Relaxed structures from a DFT study of interstitial W in HfZrO4 (P-1)

They can include metastable forms and reference structures, such as a clean host or a free molecule. Learned potentials proposed many of the starting structures, and made any amorphous part.

A periodic cell (Hf12O48WZr12, charge +5, atomic moments summing to 0.9 μB), relaxed in r2SCAN:
73
Lattice="-6.0065 5.1987 -5.2178 -6.0416 -5.2094 -5.2139 -3.3502 0.0228 10.493" pbc="T T T"
O -8.514 -0.901 -7.013
Zr -10.231 0.152 -6.748
Hf -7.377 -2.425 -6.295
Hf -7.346 2.834 -6.316
O -9.036 1.706 -6.042
O -10.969 -1.398 -5.301
O -11.372 1.203 -5.155
O -6.312 -3.923 -5.115
O -6.228 1.285 -5.136
O -8.039 3.42 -4.401
O -8.071 -1.743 -4.314
Hf -9.75 2.371 -4.197
Hf -9.717 -2.739 -4.091
Zr -12.192 -0.263 -3.767
Zr -6.861 -0.148 -3.739
O -8.694 0.819 -3.389
O -5.363 -1.359 -2.714
O -10.513 -1.336 -2.687
O -5.286 3.846 -2.735
O -5.841 1.383 -2.553
O -11.164 1.467 -2.606
O -5.809 -3.881 -2.53
O -12.747 -0.795 -1.775
O -2.522 -0.849 -1.806
O -7.508 -0.776 -1.661
Zr -9.8 0.333 -1.742
O -7.551 4.378 -1.728
Zr -4.244 0.184 -1.557
Zr -14.518 0.249 -1.456
Hf -6.306 -2.548 -1.1
Hf -6.434 2.833 -1.139
O -8.128 -3.339 -0.778
O -8.272 1.692 -0.838
O -3.188 1.761 -0.741
O -4.802 -1.345 -0.055
O -9.561 -0.939 0.033
W -7.708 0.013 0.019
O -5.84 0.972 -0.005
O -10.609 1.376 0.083
O -12.214 -1.724 0.775
O -7.274 3.375 0.812
O -7.141 -1.66 0.877
Hf -9.096 2.578 1.127
Hf -8.974 -2.808 1.172
Zr -0.885 -0.215 1.489
Zr -11.165 -0.145 1.591
O -7.888 0.818 1.697
O -7.857 -4.351 1.758
Zr -5.616 -0.284 1.767
O -2.65 0.838 1.811
O -12.884 0.883 1.835
O -4.246 -1.417 2.631
O -9.563 -1.348 2.581
O -9.595 3.916 2.56
O -10.042 1.395 2.741
O -4.889 1.378 2.715
O -10.119 -3.811 2.768
O -6.709 -0.773 3.426
Zr -8.544 0.188 3.77
Zr -3.211 0.298 3.798
Hf -5.682 2.78 4.123
Hf -5.658 -2.329 4.227
O -7.332 1.786 4.345
O -7.37 -3.378 4.427
O -9.092 3.958 5.147
O -9.176 -1.246 5.167
O -4.033 -1.171 5.185
O -4.438 1.431 5.331
O -6.369 -1.671 6.073
Hf -8.059 -2.797 6.344
Hf -8.024 2.463 6.327
Zr -5.175 -0.12 6.781
O -6.89 0.937 7.045

A periodic cell (Hf12O48WZr12, charge +6), relaxed in HSE06:
73
Lattice="-6.0065 5.1987 -5.2178 -6.0416 -5.2094 -5.2139 -3.3502 0.0228 10.493" pbc="T T T"
O -8.614 -0.921 -7.114
Zr -10.311 0.114 -6.691
O -9.022 1.842 -6.355
Hf -7.455 -2.413 -6.339
Hf -7.054 2.824 -5.807
O -10.929 -1.283 -5.321
O -6.365 -3.925 -5.145
O -11.279 1.285 -5.095
O -6.135 1.283 -4.984
O -8.116 -1.74 -4.457
O -8.109 3.505 -4.336
Hf -5 -2.761 -4.247
Hf -9.845 -2.822 -4.126
Hf -9.885 2.461 -4.049
Zr -12.022 -0.195 -3.682
Zr -6.944 -0.232 -3.704
O -8.643 0.891 -3.541
O -5.345 -1.365 -2.736
O -10.474 -1.324 -2.727
O -5.295 3.869 -2.681
O -5.803 -3.875 -2.519
O -5.774 1.333 -2.458
O -10.912 1.372 -2.393
O -2.565 -1.168 -1.932
O -12.819 -0.884 -1.821
O -7.619 -0.878 -1.843
O -7.633 4.347 -1.777
Zr -9.29 0.158 -1.626
Zr -4.298 0.208 -1.485
Zr -14.386 0.331 -1.453
Hf -6.426 -2.384 -1.072
Hf -6.452 2.816 -1.106
O -8.125 -3.455 -0.768
O -3.064 1.653 -0.809
O -8.292 1.757 -0.814
O -4.851 -1.261 -0.09
O -10.008 -1.126 -0.122
O -5.407 1.278 0.128
O -10.716 1.585 0.612
O -12.301 -1.699 0.821
O -7.161 -1.669 0.801
O -7.17 3.54 0.778
Hf -8.769 2.445 1.043
Hf -8.82 -2.763 1.089
Zr -11.052 -0.368 1.533
Zr -6.018 -0.158 1.548
Zr -0.905 -0.125 1.632
O -2.61 0.915 1.838
O -7.72 -4.273 1.868
O -7.825 0.892 1.887
O -12.837 1.065 1.853
W -11.686 2.428 2.381
O -9.576 -1.366 2.532
O -4.478 -1.316 2.522
O -9.855 3.619 2.452
O -4.934 1.373 2.738
O -10.044 -3.91 2.765
O -10.256 1.307 2.987
O -6.747 -0.855 3.51
Zr -3.324 0.287 3.72
Zr -8.383 0.225 3.78
Hf -5.531 -2.338 4.146
Hf -5.557 2.856 4.112
O -7.305 -3.404 4.528
O -7.276 1.768 4.501
O -9.194 -1.231 5.129
O -4.071 -1.146 5.122
O -4.411 1.423 5.338
O -8.994 4.063 5.254
O -6.358 -1.725 6.188
Hf -7.88 2.399 6.47
Zr -5.014 0.041 6.715
O -6.785 0.853 7.122

A periodic cell (Hf12O48WZr12, charge +5, net moment 1 μB), relaxed in HSE06:
73
Lattice="-6.0065 5.1987 -5.2178 -6.0416 -5.2094 -5.2139 -3.3502 0.0228 10.493" pbc="T T T"
O -8.564 -0.888 -7.021
Zr -10.274 0.209 -6.655
Hf -7.456 -2.431 -6.304
Hf -7.444 2.854 -6.291
O -9.062 1.686 -5.939
O -10.927 -1.289 -5.284
O -6.298 -3.997 -5.066
O -6.053 1.048 -5.051
O -11.409 1.247 -5.029
O -8.084 -1.771 -4.421
O -8.137 3.464 -4.395
Hf -4.804 -3.001 -4.079
Hf -9.868 -2.806 -4.091
Hf -9.862 2.372 -4.083
Hf -4.787 2.569 -4.052
Zr -12.059 -0.26 -3.632
Zr -7.074 -0.222 -3.643
O -8.669 0.884 -3.343
O -5.097 -1.047 -3.155
O -10.457 -1.377 -2.664
O -5.391 3.969 -2.672
O -5.753 1.428 -2.458
O -5.848 -3.719 -2.42
O -10.944 1.305 -2.439
O -7.53 -0.888 -1.758
O -2.518 -0.869 -1.835
O -7.71 4.321 -1.771
O -12.795 -0.975 -1.737
Zr -4.287 0.224 -1.472
Zr -14.426 0.182 -1.409
Zr -9.375 0.185 -1.445
Hf -6.484 2.843 -1.049
Hf -6.568 -2.476 -0.9
O -8.193 1.718 -0.78
O -3.08 1.703 -0.821
O -8.251 -3.499 -0.691
O -10.067 -1.304 -0.076
O -4.94 -1.28 -0.146
O -10.527 1.26 0.13
O -5.372 1.257 0.158
O -12.422 -1.738 0.836
O -7.213 3.481 0.827
O -7.225 -1.736 0.986
Hf -8.927 2.436 1.046
Hf -8.943 -2.835 1.171
Zr -11.287 -0.229 1.497
Zr -5.995 -0.166 1.528
Zr -1.022 -0.215 1.566
O -7.759 0.894 1.798
O -7.77 -4.35 1.916
O -12.925 0.874 1.915
O -2.677 0.892 1.869
O -9.696 -1.341 2.476
O -4.576 -1.355 2.55
O -9.484 3.851 2.599
O -10.195 1.443 2.696
O -10.043 -3.859 2.828
O -4.984 1.32 2.776
Zr -8.761 0.23 3.365
O -6.853 -0.797 3.785
Zr -3.395 0.203 3.755
Hf -5.552 -2.479 4.157
Hf -5.537 2.78 4.188
O -7.26 -3.527 4.567
O -7.241 1.487 4.619
O -9.045 -1.34 5.043
O -4.038 -1.295 5.188
O -9.171 3.875 5.192
O -4.481 1.24 5.423
W -7.545 -0.206 5.587
O -6.355 -1.604 6.063
Zr -4.853 -0.179 6.926
O -6.817 0.898 6.986

A periodic cell (Hf12O48WZr12, charge +4), relaxed in HSE06:
73
Lattice="-6.0065 5.1987 -5.2178 -6.0416 -5.2094 -5.2139 -3.3502 0.0228 10.493" pbc="T T T"
O -8.574 -0.896 -7.014
Zr -10.275 0.207 -6.664
Hf -7.444 -2.426 -6.306
Hf -7.423 2.828 -6.294
O -9.069 1.688 -5.942
O -10.932 -1.291 -5.286
O -6.295 -4.003 -5.063
O -6.087 1.068 -5.072
O -11.411 1.246 -5.033
O -8.1 -1.766 -4.417
O -8.133 3.457 -4.388
Hf -4.785 -2.991 -4.086
Hf -9.869 -2.81 -4.09
Hf -9.862 2.373 -4.084
Hf -4.76 2.544 -4.058
Zr -7.057 -0.226 -3.655
Zr -12.064 -0.26 -3.634
O -8.668 0.877 -3.352
O -5.094 -1.057 -3.134
O -10.461 -1.374 -2.667
O -5.39 3.961 -2.677
O -5.762 1.42 -2.458
O -5.844 -3.719 -2.424
O -10.947 1.308 -2.444
O -7.535 -0.889 -1.762
O -2.512 -0.88 -1.822
O -7.703 4.327 -1.768
O -12.797 -0.967 -1.745
Zr -9.379 0.189 -1.452
Zr -4.274 0.226 -1.481
Zr -14.439 0.179 -1.411
Hf -6.486 2.84 -1.053
Hf -6.566 -2.472 -0.907
O -8.198 1.724 -0.79
O -3.074 1.7 -0.805
O -8.252 -3.496 -0.695
O -10.057 -1.302 -0.075
O -4.94 -1.28 -0.149
O -10.526 1.26 0.122
O -5.373 1.255 0.156
O -12.419 -1.696 0.834
O -7.214 3.475 0.828
O -7.221 -1.75 0.981
Hf -8.93 2.415 1.062
Hf -8.953 -2.835 1.178
Zr -11.251 -0.216 1.517
Zr -6.015 -0.162 1.533
Zr -1.012 -0.222 1.559
O -7.761 0.884 1.774
O -7.773 -4.351 1.909
O -12.918 0.872 1.915
O -2.674 0.889 1.867
O -9.702 -1.36 2.486
O -4.572 -1.35 2.549
O -9.486 3.852 2.594
O -10.201 1.452 2.689
O -10.048 -3.871 2.831
O -4.983 1.325 2.778
Zr -8.724 0.224 3.429
O -6.853 -0.797 3.768
Zr -3.396 0.205 3.754
Hf -5.56 -2.462 4.161
Hf -5.551 2.787 4.2
O -7.269 -3.525 4.552
O -7.247 1.544 4.609
O -9.084 -1.356 5.071
O -4.031 -1.293 5.185
O -9.166 3.874 5.189
O -4.483 1.24 5.424
W -7.565 -0.194 5.598
O -6.339 -1.639 6.059
Zr -4.881 -0.193 6.922
O -6.794 0.947 7.015

A periodic cell (Hf12O48WZr12, charge +3, net moment 1 μB), relaxed in HSE06:
73
Lattice="-6.0065 5.1987 -5.2178 -6.0416 -5.2094 -5.2139 -3.3502 0.0228 10.493" pbc="T T T"
O -8.572 -0.906 -7.011
Zr -10.269 0.204 -6.674
Hf -7.42 -2.43 -6.303
Hf -7.429 2.844 -6.312
O -9.069 1.69 -5.951
O -10.939 -1.292 -5.289
O -6.302 -4.024 -5.077
O -6.064 1.07 -5.057
O -11.405 1.247 -5.036
O -8.102 -1.764 -4.409
O -8.131 3.458 -4.391
Hf -4.762 -2.984 -4.114
Hf -9.863 -2.811 -4.088
Hf -9.857 2.372 -4.085
Hf -4.747 2.531 -4.071
Zr -7.04 -0.235 -3.665
Zr -12.069 -0.258 -3.636
O -8.658 0.878 -3.358
O -5.082 -1.054 -3.112
O -10.463 -1.366 -2.671
O -5.392 3.952 -2.682
O -5.781 1.418 -2.453
O -5.836 -3.713 -2.434
O -10.941 1.313 -2.44
O -12.812 -0.976 -1.768
O -7.532 -0.891 -1.766
O -2.53 -0.864 -1.803
O -7.703 4.325 -1.772
Zr -9.371 0.195 -1.455
Zr -4.276 0.244 -1.463
Zr -14.472 0.168 -1.438
Hf -6.495 2.841 -1.051
Hf -6.558 -2.467 -0.913
O -8.202 1.726 -0.784
O -3.07 1.702 -0.771
O -8.235 -3.502 -0.699
O -10.049 -1.291 -0.08
O -4.94 -1.279 -0.139
O -10.522 1.259 0.13
O -5.382 1.259 0.165
O -12.414 -1.678 0.819
O -7.229 3.483 0.824
O -7.225 -1.742 0.97
Hf -8.953 2.425 1.076
Hf -8.957 -2.839 1.175
Zr -11.24 -0.214 1.523
Zr -6.029 -0.166 1.546
Zr -1.003 -0.222 1.552
O -7.769 0.895 1.79
O -7.764 -4.341 1.899
O -12.93 0.839 1.907
O -2.666 0.89 1.87
O -9.693 -1.354 2.485
O -4.568 -1.35 2.54
O -9.53 3.86 2.569
O -10.194 1.439 2.711
O -10.05 -3.867 2.818
O -4.973 1.33 2.775
Zr -8.702 0.218 3.47
O -6.853 -0.82 3.743
Zr -3.397 0.208 3.757
Hf -5.582 -2.454 4.174
Hf -5.557 2.793 4.196
O -7.277 -3.554 4.527
O -7.226 1.565 4.594
O -9.086 -1.399 5.058
O -4.043 -1.285 5.158
O -9.171 3.869 5.175
O -4.463 1.27 5.412
W -7.522 -0.183 5.646
O -6.326 -1.768 6.125
Zr -4.992 -0.182 6.87
O -6.765 1.027 7.104

A periodic cell (Hf12O48WZr12, charge +2), relaxed in HSE06:
73
Lattice="-6.0065 5.1987 -5.2178 -6.0416 -5.2094 -5.2139 -3.3502 0.0228 10.493" pbc="T T T"
O -8.561 -0.895 -7.021
Zr -10.261 0.205 -6.698
Hf -7.405 -2.424 -6.323
Hf -7.416 2.86 -6.348
O -9.07 1.71 -5.986
O -10.933 -1.286 -5.307
O -6.302 -4.029 -5.103
O -6.064 1.104 -5.1
O -11.394 1.255 -5.055
O -8.1 -1.759 -4.415
O -8.115 3.457 -4.41
Hf -9.851 -2.803 -4.099
Hf -9.841 2.377 -4.101
Zr -12.062 -0.248 -3.653
Zr -6.984 -0.24 -3.699
O -8.637 0.874 -3.393
O -5.083 -1.107 -3.056
O -10.458 -1.351 -2.693
O -5.381 3.939 -2.699
O -5.835 -3.733 -2.457
O -10.931 1.336 -2.454
O -5.787 1.407 -2.474
O -12.808 -0.957 -1.789
O -7.535 -0.885 -1.791
O -2.518 -0.833 -1.798
O -7.691 4.329 -1.79
Zr -14.492 0.18 -1.474
Zr -9.36 0.21 -1.486
Zr -4.263 0.259 -1.468
Hf -6.485 2.841 -1.073
Hf -6.531 -2.447 -0.954
O -8.191 1.73 -0.798
O -3.066 1.719 -0.771
O -8.203 -3.492 -0.724
O -10.031 -1.272 -0.103
O -4.927 -1.267 -0.14
O -10.512 1.27 0.113
O -5.381 1.266 0.155
O -12.393 -1.675 0.802
O -7.226 3.498 0.801
O -7.217 -1.721 0.932
Hf -8.961 2.443 1.068
Hf -8.949 -2.823 1.157
Zr -11.221 -0.203 1.505
Zr -6.025 -0.163 1.543
Zr -0.98 -0.222 1.531
O -7.754 0.923 1.792
O -2.653 0.888 1.848
O -7.747 -4.323 1.873
O -12.938 0.811 1.88
O -9.677 -1.33 2.466
O -4.558 -1.338 2.525
O -9.527 3.863 2.545
O -10.193 1.433 2.69
O -10.038 -3.842 2.791
O -4.956 1.34 2.758
Zr -8.674 0.236 3.487
O -6.875 -0.829 3.722
Zr -3.383 0.223 3.74
Hf -5.591 -2.422 4.173
Hf -5.553 2.802 4.178
O -7.278 -3.545 4.502
O -7.199 1.589 4.573
O -9.117 -1.399 5.051
O -4.028 -1.272 5.117
O -9.161 3.887 5.151
O -4.429 1.3 5.382
W -7.569 -0.176 5.718
O -6.304 -1.809 6.17
Hf -8.092 -2.953 6.353
Hf -8.08 2.545 6.385
Zr -5.054 -0.163 6.81
O -6.755 1.057 7.131

A periodic cell (Hf12O48WZr12, charge +1, net moment 1 μB), relaxed in HSE06:
73
Lattice="-6.0065 5.1987 -5.2178 -6.0416 -5.2094 -5.2139 -3.3502 0.0228 10.493" pbc="T T T"
O -8.585 -0.942 -7.061
Zr -10.264 0.204 -6.702
Hf -7.403 -2.418 -6.32
Hf -7.376 2.824 -6.331
O -9.045 1.683 -5.986
O -10.935 -1.284 -5.307
O -6.289 -4.004 -5.101
O -6.124 1.177 -5.085
O -11.39 1.268 -5.082
O -8.137 -1.739 -4.433
O -8.107 3.464 -4.43
Hf -9.856 -2.817 -4.085
Hf -9.838 2.387 -4.119
Zr -12.061 -0.239 -3.675
Zr -7.026 -0.237 -3.67
O -8.668 0.911 -3.364
O -5.269 -1.308 -2.871
O -10.485 -1.343 -2.695
O -5.374 3.914 -2.687
O -5.84 -3.842 -2.475
O -10.971 1.344 -2.458
O -5.791 1.374 -2.446
O -12.842 -0.993 -1.83
O -7.65 -0.892 -1.79
O -2.531 -0.879 -1.814
O -7.687 4.301 -1.807
Zr -14.482 0.198 -1.476
Zr -9.397 0.225 -1.479
Zr -4.236 0.271 -1.466
Hf -6.496 -2.402 -1.06
Hf -6.483 2.826 -1.065
O -8.172 -3.499 -0.758
O -8.194 1.721 -0.776
O -3.025 1.68 -0.708
O -10.052 -1.278 -0.111
O -4.911 -1.268 -0.134
O -10.514 1.281 0.137
O -5.366 1.281 0.15
O -12.412 -1.609 0.745
O -7.231 -1.7 0.792
O -7.244 3.526 0.781
Hf -8.918 -2.815 1.12
Hf -8.949 2.423 1.09
Zr -11.19 -0.204 1.522
Zr -6.022 -0.22 1.531
Zr -0.963 -0.223 1.532
O -7.707 0.958 1.814
O -7.73 -4.297 1.871
O -12.882 0.878 1.905
O -2.623 0.9 1.857
O -9.648 -1.339 2.457
O -4.46 -1.339 2.502
O -9.555 3.872 2.538
O -10.113 1.39 2.724
O -10.017 -3.849 2.798
O -4.933 1.335 2.765
O -6.82 -0.971 3.358
Zr -8.561 0.188 3.552
Zr -3.359 0.221 3.737
Hf -5.593 -2.386 4.136
Hf -5.569 2.795 4.172
O -7.264 -3.545 4.514
O -7.17 1.496 4.627
O -9.146 -1.353 5.058
O -4.055 -1.261 5.124
O -9.147 3.918 5.145
O -4.427 1.298 5.385
W -7.782 -0.089 6.003
O -6.376 -1.68 6.112
Hf -8.093 -2.94 6.358
Hf -8.053 2.562 6.39
Zr -5.076 -0.142 6.827
O -6.663 1.183 7.24

A periodic cell (Hf12O48WZr12), relaxed in HSE06:
73
Lattice="-6.0065 5.1987 -5.2178 -6.0416 -5.2094 -5.2139 -3.3502 0.0228 10.493" pbc="T T T"
O -8.558 -0.867 -7.018
Zr -10.312 0.282 -6.799
Hf -7.396 -2.37 -6.324
Hf -7.399 2.79 -6.297
O -9.066 1.689 -5.927
O -10.94 -1.257 -5.349
O -6.139 -4.016 -5.085
O -6.279 1.2 -5.092
O -11.406 1.297 -5.07
O -8.121 -1.738 -4.417
O -8.107 3.483 -4.413
Hf -9.856 -2.802 -4.111
Hf -4.746 -2.681 -4.071
Hf -9.828 2.389 -4.099
Zr -12.036 -0.214 -3.707
Zr -6.989 -0.224 -3.67
O -8.647 0.904 -3.35
O -5.273 3.814 -2.827
O -10.477 -1.332 -2.712
O -5.389 -1.271 -2.667
O -5.834 1.334 -2.464
O -5.938 -3.742 -2.396
O -10.963 1.337 -2.449
O -12.838 -0.993 -1.894
O -7.718 -0.885 -1.793
O -2.564 -0.928 -1.832
O -7.633 4.339 -1.756
Zr -14.554 0.167 -1.634
Zr -9.394 0.233 -1.468
Zr -4.245 0.217 -1.476
Hf -6.467 2.816 -1.064
Hf -6.52 -2.342 -1.022
O -8.155 1.715 -0.756
O -3.028 1.704 -0.767
O -8.24 -3.457 -0.746
O -10.086 -1.254 -0.085
O -4.918 -1.255 -0.067
O -5.37 1.287 0.144
O -10.45 1.309 0.172
O -7.283 -1.657 0.826
W -13.797 -0.097 0.827
O -7.216 3.512 0.787
O -12.397 -1.709 0.894
Hf -8.982 -2.781 1.12
Hf -8.898 2.396 1.125
Zr -6.033 -0.223 1.563
Zr -0.955 -0.189 1.59
Zr -11.134 -0.132 1.623
O -7.725 -4.241 1.828
O -7.712 0.919 1.88
O -2.657 0.934 1.865
O -12.66 1.242 2.032
O -4.464 -1.333 2.535
O -9.63 3.869 2.466
O -9.577 -1.331 2.56
O -10.122 -3.821 2.747
O -9.993 1.367 2.81
O -4.957 1.36 2.771
O -6.821 -0.977 3.401
Zr -8.472 0.207 3.749
Zr -3.372 0.245 3.746
Hf -5.583 2.829 4.148
Hf -5.594 -2.4 4.19
O -7.251 1.656 4.517
O -7.181 -3.708 4.641
O -4.035 -1.264 5.117
O -9.117 3.848 5.068
O -9.167 -1.282 5.162
O -4.504 1.289 5.372
O -6.405 -1.592 5.97
Hf -8.081 2.261 6.364
Zr -5.168 -0.202 6.753
O -6.857 0.89 7.137

A periodic cell (Hf12O48WZr12, charge +4, net moment 2 μB), relaxed in HSE06:
73
Lattice="-6.0065 5.1987 -5.2178 -6.0416 -5.2094 -5.2139 -3.3502 0.0228 10.493" pbc="T T T"
O -8.547 -0.892 -7.02
Zr -10.256 0.209 -6.67
Hf -7.416 -2.43 -6.312
Hf -7.432 2.864 -6.314
O -9.05 1.691 -5.952
O -10.921 -1.288 -5.293
O -6.29 -4.018 -5.083
O -6.024 1.049 -5.051
O -11.391 1.252 -5.038
O -8.075 -1.768 -4.419
O -8.118 3.462 -4.4
Hf -4.773 -2.994 -4.107
Hf -9.851 -2.804 -4.095
Hf -9.846 2.376 -4.087
Hf -4.758 2.56 -4.069
Zr -7.045 -0.231 -3.66
Zr -12.049 -0.255 -3.639
O -8.647 0.884 -3.357
O -5.08 -1.054 -3.128
O -10.447 -1.365 -2.676
O -5.377 3.965 -2.684
O -5.752 1.429 -2.461
O -5.83 -3.717 -2.434
O -10.931 1.317 -2.44
O -12.797 -0.978 -1.762
O -7.521 -0.886 -1.769
O -2.51 -0.852 -1.817
O -7.695 4.322 -1.779
Zr -9.364 0.197 -1.455
Zr -4.267 0.244 -1.465
Zr -14.443 0.178 -1.438
Hf -6.477 2.844 -1.055
Hf -6.543 -2.464 -0.917
O -8.184 1.722 -0.782
O -3.061 1.71 -0.795
O -8.218 -3.498 -0.702
O -10.048 -1.29 -0.088
O -4.922 -1.275 -0.142
O -10.512 1.268 0.131
O -5.366 1.261 0.161
O -12.403 -1.717 0.825
O -7.212 3.491 0.817
O -7.211 -1.725 0.966
Hf -8.931 2.441 1.055
Hf -8.932 -2.832 1.163
Zr -11.257 -0.22 1.498
Zr -5.992 -0.167 1.538
Zr -0.999 -0.216 1.553
O -7.75 0.905 1.801
O -7.747 -4.336 1.901
O -12.92 0.849 1.905
O -2.656 0.894 1.863
O -9.676 -1.331 2.464
O -4.556 -1.35 2.541
O -9.506 3.863 2.568
O -10.173 1.435 2.705
O -10.032 -3.856 2.807
O -4.959 1.329 2.768
Zr -8.718 0.222 3.398
Zr -3.379 0.213 3.749
O -6.847 -0.809 3.757
Hf -5.566 -2.457 4.166
Hf -5.537 2.786 4.182
O -7.252 -3.555 4.544
O -7.207 1.521 4.603
O -9.044 -1.388 5.018
O -4.035 -1.281 5.163
O -9.157 3.868 5.173
O -4.445 1.27 5.407
W -7.524 -0.188 5.648
O -6.345 -1.709 6.122
Zr -4.923 -0.169 6.869
O -6.77 0.955 7.061

A periodic cell (Hf12O48WZr12, charge +6), relaxed in DD-RSH-CAM:
73
Lattice="-6.0065 5.1987 -5.2178 -6.0416 -5.2094 -5.2139 -3.3502 0.0228 10.493" pbc="T T T"
O -8.631 -0.943 -7.14
Zr -10.309 0.111 -6.693
O -9.007 1.825 -6.356
Hf -7.457 -2.415 -6.341
Hf -7.058 2.82 -5.8
O -10.943 -1.283 -5.33
O -6.353 -3.916 -5.141
O -11.265 1.283 -5.089
O -6.128 1.289 -4.975
O -8.132 -1.713 -4.488
O -8.121 3.525 -4.354
Hf -4.995 -2.755 -4.244
Hf -9.843 -2.82 -4.126
Hf -9.883 2.464 -4.047
Zr -12.028 -0.198 -3.683
Zr -6.946 -0.233 -3.712
O -8.626 0.911 -3.521
O -5.36 -1.36 -2.742
O -10.488 -1.32 -2.736
O -5.309 3.873 -2.683
O -5.793 -3.878 -2.516
O -5.757 1.331 -2.446
O -10.896 1.373 -2.382
O -2.571 -1.189 -1.939
O -7.639 -0.908 -1.876
O -12.837 -0.907 -1.842
O -7.651 4.327 -1.803
Zr -9.287 0.152 -1.634
Zr -4.294 0.209 -1.481
Zr -14.375 0.334 -1.448
Hf -6.428 -2.383 -1.074
Hf -6.458 2.817 -1.108
O -3.052 1.636 -0.787
O -8.285 1.732 -0.791
O -8.107 -3.48 -0.74
O -4.862 -1.265 -0.098
O -10.026 -1.122 -0.13
O -5.395 1.279 0.136
O -10.714 1.589 0.628
O -12.315 -1.685 0.799
O -7.178 -1.64 0.775
O -7.188 3.562 0.754
Hf -8.769 2.445 1.047
Hf -8.811 -2.765 1.095
Zr -11.058 -0.377 1.53
Zr -6.023 -0.156 1.547
Zr -0.908 -0.121 1.633
O -7.69 -4.241 1.897
O -7.811 0.913 1.914
O -2.59 0.946 1.863
O -12.832 1.074 1.861
W -11.674 2.422 2.377
O -9.87 3.619 2.432
O -9.59 -1.37 2.524
O -4.496 -1.314 2.511
O -4.92 1.37 2.746
O -10.029 -3.928 2.768
O -10.25 1.311 2.994
O -6.764 -0.87 3.494
Zr -3.318 0.29 3.721
Zr -8.378 0.226 3.785
Hf -5.538 -2.336 4.146
Hf -5.561 2.855 4.11
O -7.297 -3.415 4.545
O -7.257 1.739 4.527
O -9.198 -1.232 5.125
O -4.084 -1.143 5.107
O -9.006 4.065 5.249
O -4.397 1.425 5.347
O -6.356 -1.726 6.188
Hf -7.877 2.398 6.475
Zr -5.015 0.039 6.713
O -6.765 0.873 7.149

A periodic cell (Hf12O48WZr12, charge +5, net moment 1 μB), relaxed in DD-RSH-CAM:
73
Lattice="-6.0065 5.1987 -5.2178 -6.0416 -5.2094 -5.2139 -3.3502 0.0228 10.493" pbc="T T T"
O -8.585 -0.919 -7.049
Zr -10.269 0.206 -6.657
Hf -7.458 -2.432 -6.309
Hf -7.458 2.859 -6.301
O -9.047 1.66 -5.917
O -10.94 -1.291 -5.292
O -6.286 -4.005 -5.059
O -6.035 1.034 -5.034
O -11.396 1.251 -5.021
O -8.098 -1.745 -4.447
O -8.163 3.497 -4.426
Hf -4.799 -3.007 -4.076
Hf -9.864 -2.804 -4.09
Hf -9.857 2.371 -4.079
Hf -4.784 2.568 -4.051
Zr -12.063 -0.257 -3.631
Zr -7.079 -0.222 -3.643
O -8.648 0.908 -3.314
O -5.11 -1.045 -3.166
O -10.472 -1.373 -2.673
O -5.409 3.976 -2.684
O -5.829 -3.719 -2.41
O -10.929 1.303 -2.43
O -5.737 1.43 -2.443
O -2.53 -0.877 -1.857
O -12.811 -0.993 -1.76
O -7.546 -0.912 -1.78
O -7.734 4.292 -1.801
Zr -4.28 0.226 -1.476
Zr -14.424 0.179 -1.411
Zr -9.376 0.188 -1.44
Hf -6.489 2.845 -1.052
Hf -6.568 -2.479 -0.898
O -8.176 1.693 -0.752
O -3.064 1.683 -0.801
O -8.231 -3.528 -0.66
O -4.951 -1.276 -0.158
O -10.081 -1.305 -0.083
O -10.516 1.263 0.137
O -5.355 1.256 0.168
O -12.439 -1.716 0.812
O -7.229 3.511 0.803
O -7.237 -1.714 0.966
Hf -8.924 2.438 1.048
Hf -8.941 -2.833 1.176
Zr -11.291 -0.228 1.497
Zr -5.996 -0.161 1.524
Zr -1.032 -0.217 1.56
O -7.742 0.915 1.821
O -7.75 -4.323 1.946
O -12.906 0.891 1.939
O -2.656 0.922 1.896
O -4.595 -1.352 2.543
O -9.703 -1.329 2.469
O -9.498 3.862 2.59
O -10.179 1.444 2.702
O -10.036 -3.86 2.829
O -4.97 1.316 2.782
Zr -8.752 0.225 3.362
O -6.869 -0.81 3.783
Zr -3.39 0.207 3.755
Hf -5.557 -2.48 4.157
Hf -5.544 2.781 4.186
O -7.245 -3.554 4.593
O -7.234 1.475 4.63
O -9.047 -1.352 5.036
O -4.048 -1.295 5.184
O -9.183 3.855 5.183
O -4.466 1.244 5.427
W -7.556 -0.209 5.595
O -6.359 -1.598 6.054
Zr -4.857 -0.171 6.922
O -6.817 0.899 6.989
